Relaxed structures: amorphous Si53Al47 oxynitride with 49% N

A learned potential made each cell by melting and quenching, and DFT then relaxed it at 0 K.

A cell of the glass, with its volume free (Al20N30O31Si23), relaxed in r2SCAN+rVV10:
104
Lattice="10.6236 0 0 0 10.6236 0 0 0 10.6236" pbc="T T T"
O 10.141 7.301 0.045
O 4.843 10.088 0.126
N 2.88 4.53 0.245
Si 9.702 5.749 0.241
Al 6.884 6.644 0.197
Al 6.672 10.062 0.281
Al 4.779 1.302 0.407
O 3.614 7.646 0.413
Si 0.923 10.269 0.378
N 9.817 9.826 0.543
N 6.151 3.893 0.592
Al 9.648 1.176 0.784
O 8.659 2.745 0.862
O 1.657 9.033 1.109
N 0.87 1.168 1.173
N 6.546 1.06 1.383
Si 7.103 2.735 1.484
Si 2.568 7.877 1.725
N 3.627 1.729 1.781
O 9.726 5.403 1.805
Si 2.729 4.828 1.859
O 2.081 6.346 2.049
N 6.473 6.363 1.959
Si 1.973 1.936 2.143
Si 5.872 4.76 2.05
O 1.584 3.684 2.43
Al 9.207 9.409 2.356
O 9.172 0.593 2.513
O 4.245 4.827 2.483
N 7.384 9.029 2.638
N 6.787 3.599 2.944
Al 10.429 4.389 2.988
Al 6.647 0.068 3.07
O 3.141 8.477 3.079
Si 6.798 7.496 3.219
O 10.216 8.392 3.249
Si 3.927 1.25 3.416
O 9.546 2.988 3.408
N 4.886 10.498 3.613
N 2.235 1.406 3.821
Si 9.147 1.511 3.897
Si 4.318 8.974 4.094
N 5.406 7.653 4.202
N 0.218 5.534 4.312
Al 9.902 7.086 4.273
N 7.539 1.043 4.409
O 4.57 2.478 4.355
O 7.936 6.771 4.364
Al 6.238 3.233 4.589
O 3.051 5.399 4.766
N 10.34 1.14 4.997
Al 4.593 6.309 5.125
Si 1.253 1.771 5.152
O 5.346 4.712 5.209
Al 3.753 3.759 5.315
Si 1.469 5.301 5.331
O 3.722 9.036 5.596
N 1.71 3.549 5.726
Si 7.193 1.056 6.087
Si 8.065 6.644 6.123
N 9.574 7.422 6.072
N 6.697 2.68 6.276
O 8.165 5.008 6.468
O 1.575 6.483 6.485
O 5.774 0.298 6.666
Al 10.312 0.524 6.709
N 1.467 1.274 6.868
O 3.786 2.836 6.92
O 4.201 6.557 6.918
N 0.633 9.556 7.035
N 8.513 0.658 7.083
Al 4.514 9.489 7.061
Si 2.14 2.769 7.247
N 6.974 7.354 7.161
Si 10.102 8.412 7.247
Si 7.327 3.859 7.273
Si 2.671 6.955 7.607
Al 4.77 1.524 7.711
O 3.542 0.205 7.779
Al 5.683 6.378 7.942
Si 1.99 10.097 7.943
O 6.056 4.636 8.049
N 2.899 8.553 8.183
Al 7.254 8.738 8.473
N 9.138 8.655 8.535
O 5.418 8.842 8.472
Si 8.346 1.203 8.694
N 7.838 2.994 8.689
O 1.789 3.286 8.684
N 2.462 5.941 8.892
O 7.306 0.059 9.311
N 5.031 2.034 9.384
N 9.758 1.474 9.543
Al 6.084 3.462 9.486
O 1.621 10.414 9.533
Si 1.67 4.612 9.631
O 5.389 6.401 9.722
Al 4.075 8.883 9.705
Al 9.355 3.267 9.801
N -0.001 4.611 9.986
O 8.197 5.618 10.238
Al 3.715 6.03 10.213
Si 9.186 8.543 10.204
N 7.434 8.376 10.418
